Relaxed structures: F-43m ScPdSb(110) on P42/mnm TiO2(110)

2 cells of ScPdSb(110) on 3 of TiO2(110), with [001] along [1-10]; the film is strained by +2.5% and −0.9% in the plane and −0.8% along its normal. The learned potential PET-MAD placed the film on the substrate, for up to three pairs of terminations. DFT then relaxed up to 6 Å on each side of the interface, with the rest of the substrate held and the rest of the film rigid, and the same atoms of each slab alone.

The interface (72 O, 20 Pd, 20 Sb, 20 Sc and 36 Ti atoms), relaxed in r2SCAN+rVV10:
168
Lattice="0 6.4877 0 -8.8722 0 0 0 0 53.76" pbc="T T F"
O -8.862 6.484 6.558
O -5.905 6.484 6.558
O -2.947 6.484 6.558
Ti -7.375 0.003 7.62
Ti -4.418 0.003 7.62
Ti -1.461 0.003 7.62
O -7.389 2.026 7.686
O -4.431 2.026 7.686
O -1.474 2.026 7.686
O -7.388 4.46 7.691
O -4.43 4.46 7.691
O -1.473 4.46 7.691
Ti -8.869 3.245 8.013
Ti -5.911 3.245 8.013
Ti -2.954 3.245 8.013
O -5.915 0.003 9.096
O -2.957 0.003 9.096
O 0 0.003 9.096
O -5.915 3.242 9.81
O -2.957 3.242 9.81
O 0 3.242 9.81
Ti -8.861 6.487 10.948
Ti -5.903 6.487 10.948
Ti -2.946 6.487 10.948
O -7.394 1.298 11.057
O -4.436 1.298 11.057
O -1.479 1.298 11.057
O -7.394 5.187 11.057
O -4.437 5.187 11.057
O -1.48 5.187 11.057
Ti -7.394 3.243 11.169
Ti -4.437 3.243 11.169
Ti -1.479 3.243 11.169
O -5.915 3.244 12.345
O -2.957 3.244 12.345
O 0 3.244 12.345
O -5.915 0 13.049
O -2.957 0 13.049
O 0 0 13.049
Ti -7.394 0 14.319
Ti -4.436 0 14.319
Ti -1.479 0 14.319
O -7.394 1.974 14.319
O -4.436 1.974 14.319
O -1.479 1.974 14.319
Ti -5.915 3.244 14.319
Ti -2.957 3.244 14.319
Ti 0 3.244 14.319
O -7.394 4.514 14.319
O -4.436 4.514 14.319
O -1.479 4.514 14.319
O -5.915 0 15.588
O -2.957 0 15.588
O 0 0 15.588
O -5.915 3.244 16.292
O -2.957 3.244 16.292
O 0 3.244 16.292
Ti -5.915 0 17.562
Ti -2.957 0 17.562
Ti 0 0 17.562
O -7.394 1.27 17.562
O -4.436 1.27 17.562
O -1.479 1.27 17.562
Ti -7.394 3.244 17.562
Ti -4.436 3.244 17.562
Ti -1.479 3.244 17.562
O -7.394 5.218 17.562
O -4.436 5.218 17.562
O -1.479 5.218 17.562
O -5.915 3.244 18.832
O -2.957 3.244 18.832
O 0 3.244 18.832
O -5.915 0 19.536
O -2.957 0 19.536
O 0 0 19.536
Ti -7.397 0.016 20.713
Ti -4.412 0.022 20.778
Ti -1.508 0.02 20.782
O -7.393 1.969 20.83
O -4.43 1.969 20.815
O -1.482 1.969 20.812
Ti -5.911 3.256 20.778
Ti -0.013 3.255 20.77
O -7.394 4.522 20.836
O -4.436 4.522 20.814
O -1.478 4.522 20.811
Ti -2.962 3.263 20.853
O -5.899 0.007 22.084
O -0.016 0.008 22.085
O -2.956 6.479 22.12
O -5.856 3.239 22.794
O -0.062 3.239 22.789
O -2.951 3.257 22.843
Ti -8.868 0.01 23.904
Ti -5.924 0.011 23.9
Ti -7.408 3.256 23.917
O -7.393 5.224 24.009
Ti -2.961 6.459 24.046
O -7.393 1.26 24.056
Ti -1.468 3.243 24.13
O -4.45 1.258 24.188
O -1.465 1.259 24.191
Ti -4.482 3.243 24.154
O -4.468 5.241 24.189
O -1.447 5.241 24.192
O -8.764 3.255 25.368
O -6.012 3.254 25.374
O -2.96 3.283 25.373
Sc -7.398 3.272 26.9
Sb -7.395 6.476 27.108
Sb -2.96 6.47 27.093
Pd -5.198 1.532 27.291
Pd -0.721 1.529 27.288
Sc -2.958 3.066 27.31
Sb -0.698 3.251 29.348
Pd -7.395 4.859 29.333
Sc -5.169 6.468 29.305
Sc -0.749 6.469 29.304
Sb -5.219 3.252 29.35
Pd -2.958 4.848 29.365
Sc -7.394 3.232 31.537
Sc -2.958 3.228 31.535
Pd -5.179 1.615 31.557
Pd -0.737 1.616 31.557
Sb -7.394 6.475 31.552
Sb -2.958 6.485 31.559
Sb -5.176 3.232 33.762
Sb -0.74 3.232 33.762
Pd -7.394 4.854 33.762
Pd -2.958 4.854 33.762
Sc -5.176 6.476 33.762
Sc -0.74 6.476 33.762
Pd -5.176 1.61 35.983
Pd -0.74 1.61 35.983
Sc -7.394 3.232 35.983
Sc -2.958 3.232 35.983
Sb -7.394 6.476 35.983
Sb -2.958 6.476 35.983
Sb -5.176 3.232 38.203
Sb -0.74 3.232 38.203
Pd -7.394 4.854 38.203
Pd -2.958 4.854 38.203
Sc -5.176 6.476 38.203
Sc -0.74 6.476 38.203
Pd -5.176 1.61 40.423
Pd -0.74 1.61 40.423
Sc -7.394 3.232 40.423
Sc -2.958 3.232 40.423
Sb -7.394 6.476 40.423
Sb -2.958 6.476 40.423
Sb -5.176 3.232 42.644
Sb -0.74 3.232 42.644
Pd -7.394 4.854 42.644
Pd -2.958 4.854 42.644
Sc -5.176 6.476 42.644
Sc -0.74 6.476 42.644
Pd -5.177 1.61 44.834
Pd -0.741 1.61 44.834
Sc -7.391 3.221 44.893
Sc -2.955 3.221 44.893
Sb -7.394 6.487 44.861
Sb -2.957 6.487 44.861
Sc -5.173 6.428 46.95
Sc -0.736 6.428 46.95
Pd -7.391 4.798 46.958
Pd -2.955 4.798 46.958
Sb -5.17 3.159 47.221
Sb -0.733 3.159 47.221

The strained slab of F-43m ScPdSb(110) alone (20 Pd, 20 Sb and 20 Sc atoms), relaxed in r2SCAN+rVV10:
60
Lattice="0 6.4877 0 -8.8722 0 0 0 0 33.6" pbc="T T F"
Sb -7.393 6.397 6.698
Sb -2.957 6.397 6.698
Sc -7.393 3.193 6.933
Sc -2.957 3.193 6.933
Pd -5.175 1.598 6.983
Pd -0.739 1.598 6.983
Sb -5.175 3.267 9.042
Sb -0.739 3.267 9.042
Sc -5.175 6.475 8.998
Sc -0.739 6.475 8.998
Pd -7.393 4.83 9.069
Pd -2.957 4.83 9.069
Sb -7.393 0.007 11.246
Sb -2.957 0.007 11.246
Pd -5.175 1.631 11.25
Pd -0.739 1.631 11.25
Sc -7.393 3.232 11.259
Sc -2.957 3.232 11.259
Sc -5.176 0.006 13.463
Sc -0.739 0.006 13.463
Sb -5.176 3.249 13.463
Sb -0.739 3.249 13.463
Pd -7.394 4.871 13.463
Pd -2.957 4.871 13.463
Sb -7.394 0.006 15.683
Sb -2.957 0.006 15.683
Pd -5.176 1.628 15.683
Pd -0.739 1.628 15.683
Sc -7.394 3.249 15.683
Sc -2.957 3.249 15.683
Sc -5.176 0.006 17.903
Sc -0.739 0.006 17.903
Sb -5.176 3.249 17.903
Sb -0.739 3.249 17.903
Pd -7.394 4.871 17.903
Pd -2.957 4.871 17.903
Sb -7.394 0.006 20.124
Sb -2.957 0.006 20.124
Pd -5.176 1.628 20.124
Pd -0.739 1.628 20.124
Sc -7.394 3.249 20.124
Sc -2.957 3.249 20.124
Sc -5.176 0.006 22.344
Sc -0.739 0.006 22.344
Sb -5.176 3.249 22.344
Sb -0.739 3.249 22.344
Pd -7.394 4.871 22.344
Pd -2.957 4.871 22.344
Pd -5.176 1.627 24.535
Pd -0.74 1.627 24.535
Sb -7.393 0.017 24.561
Sb -2.957 0.017 24.561
Sc -7.39 3.238 24.594
Sc -2.954 3.238 24.594
Sc -5.172 6.445 26.65
Sc -0.736 6.445 26.65
Pd -7.39 4.816 26.658
Pd -2.954 4.816 26.658
Sb -5.169 3.176 26.922
Sb -0.733 3.176 26.922
